Relaxed structures from a DFT study of cyclo[CH(SiCl3)CHCHCHCH] adsorbed on Si-terminated TiSi(210) (axes b < c < a)

They can include metastable forms and reference structures, such as a clean host or a free molecule. Learned potentials proposed many of the starting structures, and made any amorphous part.

A slab (C5Cl3H5Si33Ti32), relaxed in rev-vdW-DF2 with the first 36 atoms held:
78
Lattice="10.9641 0 0 -4.5495 8.8918 0 0 0 27.5" pbc="T T F"
Si -0.157 1.901 6
Si 4.657 3.206 6
Si -2.432 6.347 6
Si 2.382 7.652 6
Ti 2.087 3.151 6.142
Ti 6.984 4.295 6.142
Ti -0.188 7.597 6.142
Ti 4.709 8.741 6.142
Ti 1.447 0.019 6.636
Ti 6.344 1.162 6.636
Ti -0.828 4.465 6.636
Ti 4.069 5.608 6.636
Si 3.774 1.107 6.778
Si 8.588 2.413 6.778
Si 1.499 5.553 6.778
Si 6.313 6.859 6.778
Si 8.401 0.67 8.426
Si 2.251 1.975 8.426
Si 6.126 5.116 8.426
Si -0.024 6.421 8.426
Ti -0.319 1.92 8.568
Ti 4.578 3.064 8.568
Ti -2.594 6.366 8.568
Ti 2.303 7.51 8.568
Ti 7.73 3.234 9.062
Ti 1.663 4.377 9.062
Ti 5.455 7.68 9.062
Ti -0.612 8.823 9.062
Si 6.182 1.181 9.204
Si -0.907 4.322 9.204
Si 3.907 5.627 9.204
Si -3.182 8.768 9.204
Si -0.155 0.744 10.852
Si 3.72 3.885 10.852
Si -2.43 5.19 10.852
Si 1.445 8.331 10.852
Ti 8.229 0.702 11.034
Ti 2.171 1.825 11.036
Ti 5.957 5.136 11.048
Ti -0.104 6.272 11.034
Ti 5.323 2.005 11.515
Ti -0.745 3.144 11.5
Ti 3.045 6.446 11.495
Ti -3.024 7.589 11.508
Si 1.52 4.349 11.619
Si 5.35 7.577 11.64
Si -0.758 8.797 11.62
Si 7.626 3.132 11.675
Ti -0.231 0.653 13.348
Ti 1.302 8.37 13.343
Ti 3.588 3.929 13.352
Ti -2.496 5.098 13.357
Si 1.308 2.737 13.523
Si -0.97 7.183 13.522
Si 3.886 8.372 13.457
Si 6.176 3.932 13.554
Ti 2.933 0.836 13.76
Ti 0.656 5.284 13.753
Ti 5.584 6.372 13.841
Ti 7.879 1.902 13.902
Si 5.215 1.845 14.187
Si -0.925 3.225 14.155
Si 2.934 6.302 14.151
Si -3.208 7.653 14.168
H 10.581 0.433 15.872
H 3.259 8.831 16.096
C 8.437 0.787 16.365
C 9.893 0.68 16.722
C 7.985 2.021 16.777
H 6.944 2.346 16.767
Cl 5.341 6.342 16.767
C -0.75 2.004 17.331
C 9.09 2.77 17.347
H 0.249 2.299 17.647
H 9.021 3.796 17.707
Si 5.721 8.105 17.826
Cl -3.254 8.113 18.31
Cl 4.584 8.043 19.519

A slab (C5Cl3H5Si33Ti32), relaxed in rev-vdW-DF2 with the first 36 atoms held:
78
Lattice="10.9641 0 0 -4.5495 8.8918 0 0 0 27.5" pbc="T T F"
Si -0.157 1.901 6
Si 4.657 3.206 6
Si -2.432 6.347 6
Si 2.382 7.652 6
Ti 2.087 3.151 6.142
Ti 6.984 4.295 6.142
Ti -0.188 7.597 6.142
Ti 4.709 8.741 6.142
Ti 1.447 0.019 6.636
Ti 6.344 1.162 6.636
Ti -0.828 4.465 6.636
Ti 4.069 5.608 6.636
Si 3.774 1.107 6.778
Si 8.588 2.413 6.778
Si 1.499 5.553 6.778
Si 6.313 6.859 6.778
Si 8.401 0.67 8.426
Si 2.251 1.975 8.426
Si 6.126 5.116 8.426
Si -0.024 6.421 8.426
Ti -0.319 1.92 8.568
Ti 4.578 3.064 8.568
Ti -2.594 6.366 8.568
Ti 2.303 7.51 8.568
Ti 7.73 3.234 9.062
Ti 1.663 4.377 9.062
Ti 5.455 7.68 9.062
Ti -0.612 8.823 9.062
Si 6.182 1.181 9.204
Si -0.907 4.322 9.204
Si 3.907 5.627 9.204
Si -3.182 8.768 9.204
Si -0.155 0.744 10.852
Si 3.72 3.885 10.852
Si -2.43 5.19 10.852
Si 1.445 8.331 10.852
Ti 8.232 0.692 11.034
Ti 2.17 1.827 11.049
Ti 5.957 5.137 11.033
Ti -0.098 6.263 11.034
Ti 5.32 1.998 11.51
Ti -0.74 3.142 11.512
Ti 3.049 6.447 11.499
Ti -3.02 7.588 11.494
Si 7.625 3.131 11.621
Si 5.351 7.581 11.62
Si -0.757 8.798 11.639
Si 1.52 4.352 11.673
Ti -2.485 5.056 13.342
Ti 1.326 8.327 13.348
Ti -0.199 0.615 13.352
Ti 3.606 3.89 13.357
Si 6.189 3.904 13.522
Si -0.967 7.147 13.457
Si 3.918 8.353 13.521
Si 1.32 2.71 13.554
Ti 2.954 0.802 13.842
Ti 7.875 1.89 13.759
Ti 5.602 6.333 13.751
Ti 0.673 5.278 13.904
Si 5.261 1.818 14.17
Si -0.937 3.155 14.185
Si 3.006 6.26 14.152
Si -3.206 7.59 14.151
H 1.061 8.338 15.862
H -0.958 6.372 16.094
C 0.101 6.388 16.35
H 0.502 4.263 16.736
C 0.845 5.299 16.747
C 0.864 7.632 16.71
Cl 2.793 0.624 16.771
C 2.103 5.757 17.31
C 2.132 7.117 17.307
H 2.956 7.756 17.619
H 2.901 5.101 17.655
Si -0.102 8.788 17.823
Cl 5.617 1.5 18.321
Cl -0.818 7.886 19.507

A slab (C5Cl3H5Si33Ti32), relaxed in rev-vdW-DF2 with the first 36 atoms held:
78
Lattice="10.9641 0 0 -4.5495 8.8918 0 0 0 27.5" pbc="T T F"
Si -0.157 1.901 6
Si 4.657 3.206 6
Si -2.432 6.347 6
Si 2.382 7.652 6
Ti 2.087 3.151 6.142
Ti 6.984 4.295 6.142
Ti -0.188 7.597 6.142
Ti 4.709 8.741 6.142
Ti 1.447 0.019 6.636
Ti 6.344 1.162 6.636
Ti -0.828 4.465 6.636
Ti 4.069 5.608 6.636
Si 3.774 1.107 6.778
Si 8.588 2.413 6.778
Si 1.499 5.553 6.778
Si 6.313 6.859 6.778
Si 8.401 0.67 8.426
Si 2.251 1.975 8.426
Si 6.126 5.116 8.426
Si -0.024 6.421 8.426
Ti -0.319 1.92 8.568
Ti 4.578 3.064 8.568
Ti -2.594 6.366 8.568
Ti 2.303 7.51 8.568
Ti 7.73 3.234 9.062
Ti 1.663 4.377 9.062
Ti 5.455 7.68 9.062
Ti -0.612 8.823 9.062
Si 6.182 1.181 9.204
Si -0.907 4.322 9.204
Si 3.907 5.627 9.204
Si -3.182 8.768 9.204
Si -0.155 0.744 10.852
Si 3.72 3.885 10.852
Si -2.43 5.19 10.852
Si 1.445 8.331 10.852
Ti 8.234 0.692 11.038
Ti 2.174 1.824 11.043
Ti 5.954 5.135 11.016
Ti -0.097 6.268 11.039
Ti 5.312 2.003 11.507
Ti -0.752 3.142 11.509
Ti 3.073 6.446 11.501
Ti -3.012 7.584 11.507
Si 7.618 3.137 11.623
Si 1.514 4.348 11.647
Si -0.754 8.789 11.623
Si 5.371 7.568 11.665
Ti 3.572 3.883 13.343
Ti -2.483 5.069 13.35
Ti 1.309 8.384 13.348
Ti -0.208 0.636 13.353
Si 1.298 2.712 13.533
Si 6.163 3.935 13.485
Si -0.959 7.163 13.525
Si 3.894 8.41 13.46
Ti 2.939 0.817 13.768
Ti 7.844 1.919 13.773
Ti 0.646 5.244 13.846
Ti 5.547 6.373 13.981
Si 2.912 6.325 14.129
Si 5.232 1.842 14.174
Si -0.956 3.153 14.175
Si -3.192 7.635 14.171
H 3.468 3.867 15.591
C 3.973 6.066 15.914
C 5.416 6.364 16.174
C 3.757 4.602 16.398
H 3.326 6.809 16.412
H 5.684 7.371 16.507
Cl 0.607 5.342 16.608
C 5.983 5.198 16.834
C 5.081 4.197 16.982
H 7.028 5.142 17.145
H 5.282 3.194 17.357
Si 2.27 4.419 17.516
Cl 1.81 2.441 17.782
Cl 2.5 5.351 19.319

A slab (C5Cl3H5Si33Ti32), relaxed in rev-vdW-DF2 with the first 36 atoms held:
78
Lattice="10.9641 0 0 -4.5495 8.8918 0 0 0 27.5" pbc="T T F"
Si -0.157 1.901 6
Si 4.657 3.206 6
Si -2.432 6.347 6
Si 2.382 7.652 6
Ti 2.087 3.151 6.142
Ti 6.984 4.295 6.142
Ti -0.188 7.597 6.142
Ti 4.709 8.741 6.142
Ti 1.447 0.019 6.636
Ti 6.344 1.162 6.636
Ti -0.828 4.465 6.636
Ti 4.069 5.608 6.636
Si 3.774 1.107 6.778
Si 8.588 2.413 6.778
Si 1.499 5.553 6.778
Si 6.313 6.859 6.778
Si 8.401 0.67 8.426
Si 2.251 1.975 8.426
Si 6.126 5.116 8.426
Si -0.024 6.421 8.426
Ti -0.319 1.92 8.568
Ti 4.578 3.064 8.568
Ti -2.594 6.366 8.568
Ti 2.303 7.51 8.568
Ti 7.73 3.234 9.062
Ti 1.663 4.377 9.062
Ti 5.455 7.68 9.062
Ti -0.612 8.823 9.062
Si 6.182 1.181 9.204
Si -0.907 4.322 9.204
Si 3.907 5.627 9.204
Si -3.182 8.768 9.204
Si -0.155 0.744 10.852
Si 3.72 3.885 10.852
Si -2.43 5.19 10.852
Si 1.445 8.331 10.852
Ti 8.233 0.691 11.034
Ti 2.177 1.816 11.034
Ti 5.958 5.137 11.033
Ti -0.104 6.271 11.049
Ti 5.321 2 11.507
Ti -0.743 3.141 11.491
Ti 3.045 6.444 11.511
Ti -3.013 7.586 11.505
Si 7.625 3.133 11.62
Si 1.52 4.35 11.642
Si 5.35 7.577 11.621
Si -0.755 8.797 11.676
Ti -0.207 0.608 13.34
Ti 3.606 3.9 13.341
Ti -2.478 5.065 13.349
Ti 1.332 8.338 13.358
Si 1.322 2.694 13.468
Si 6.192 3.909 13.519
Si 3.914 8.351 13.525
Si -0.95 7.149 13.553
Ti 7.877 1.889 13.754
Ti 0.684 5.237 13.843
Ti 5.6 6.337 13.759
Ti 2.945 0.816 13.919
Si -0.932 3.155 14.137
Si 5.278 1.821 14.166
Si 2.988 6.265 14.183
Si -3.211 7.595 14.17
H 0.311 1.841 16.013
H 3.016 2.576 16.184
C 2.454 1.685 16.452
H 4.039 0.176 16.66
C 2.988 0.453 16.76
C 1.016 1.686 16.875
Cl 0.998 4.915 16.912
C -2.586 8.515 17.37
C 0.81 0.335 17.473
H -2.442 7.479 17.675
H 6.263 8.867 17.836
Si 0.571 3.152 17.946
Cl -1.435 3.122 18.354
Cl 1.636 3.218 19.688

A slab (C5Cl3H5Si33Ti32), relaxed in rev-vdW-DF2 with the first 36 atoms held:
78
Lattice="10.9641 0 0 -4.5495 8.8918 0 0 0 27.5" pbc="T T F"
Si -0.157 1.901 6
Si 4.657 3.206 6
Si -2.432 6.347 6
Si 2.382 7.652 6
Ti 2.087 3.151 6.142
Ti 6.984 4.295 6.142
Ti -0.188 7.597 6.142
Ti 4.709 8.741 6.142
Ti 1.447 0.019 6.636
Ti 6.344 1.162 6.636
Ti -0.828 4.465 6.636
Ti 4.069 5.608 6.636
Si 3.774 1.107 6.778
Si 8.588 2.413 6.778
Si 1.499 5.553 6.778
Si 6.313 6.859 6.778
Si 8.401 0.67 8.426
Si 2.251 1.975 8.426
Si 6.126 5.116 8.426
Si -0.024 6.421 8.426
Ti -0.319 1.92 8.568
Ti 4.578 3.064 8.568
Ti -2.594 6.366 8.568
Ti 2.303 7.51 8.568
Ti 7.73 3.234 9.062
Ti 1.663 4.377 9.062
Ti 5.455 7.68 9.062
Ti -0.612 8.823 9.062
Si 6.182 1.181 9.204
Si -0.907 4.322 9.204
Si 3.907 5.627 9.204
Si -3.182 8.768 9.204
Si -0.155 0.744 10.852
Si 3.72 3.885 10.852
Si -2.43 5.19 10.852
Si 1.445 8.331 10.852
Ti 8.232 0.693 11.035
Ti 2.166 1.82 11.026
Ti 5.959 5.141 11.037
Ti -0.101 6.273 11.039
Ti 5.327 2.013 11.489
Ti -0.745 3.134 11.498
Ti 3.038 6.439 11.522
Ti -3.006 7.612 11.51
Si 7.627 3.133 11.617
Si 1.522 4.333 11.62
Si 5.343 7.581 11.627
Si -0.758 8.832 11.695
Ti -0.247 0.622 13.34
Ti 3.6 3.928 13.345
Ti -2.468 5.038 13.344
Si -0.946 7.111 13.436
Ti 1.319 8.327 13.368
Si 1.332 2.691 13.494
Si 6.191 3.912 13.524
Si 3.893 8.351 13.538
Ti 7.876 1.9 13.762
Ti 0.667 5.238 13.758
Ti 5.546 6.323 13.76
Ti 2.922 0.764 14.109
Si 5.276 1.817 14.113
Si -0.911 3.163 14.175
Si 2.946 6.266 14.208
Si -3.229 7.511 14.17
H 0.117 0.638 15.761
C -2.564 8.318 16.014
C 1.962 1.778 16.214
C -1.19 8.838 16.223
C 1.042 0.591 16.384
C 3.277 1.34 16.431
H 1.629 2.805 16.352
H -0.327 8.212 16.431
H -2.744 7.353 16.507
H 4.119 1.985 16.676
Si 0.295 0.418 18.111
Cl 5.576 7.587 18.098
Cl -0.925 2.024 18.493
Cl 1.716 0.274 19.58
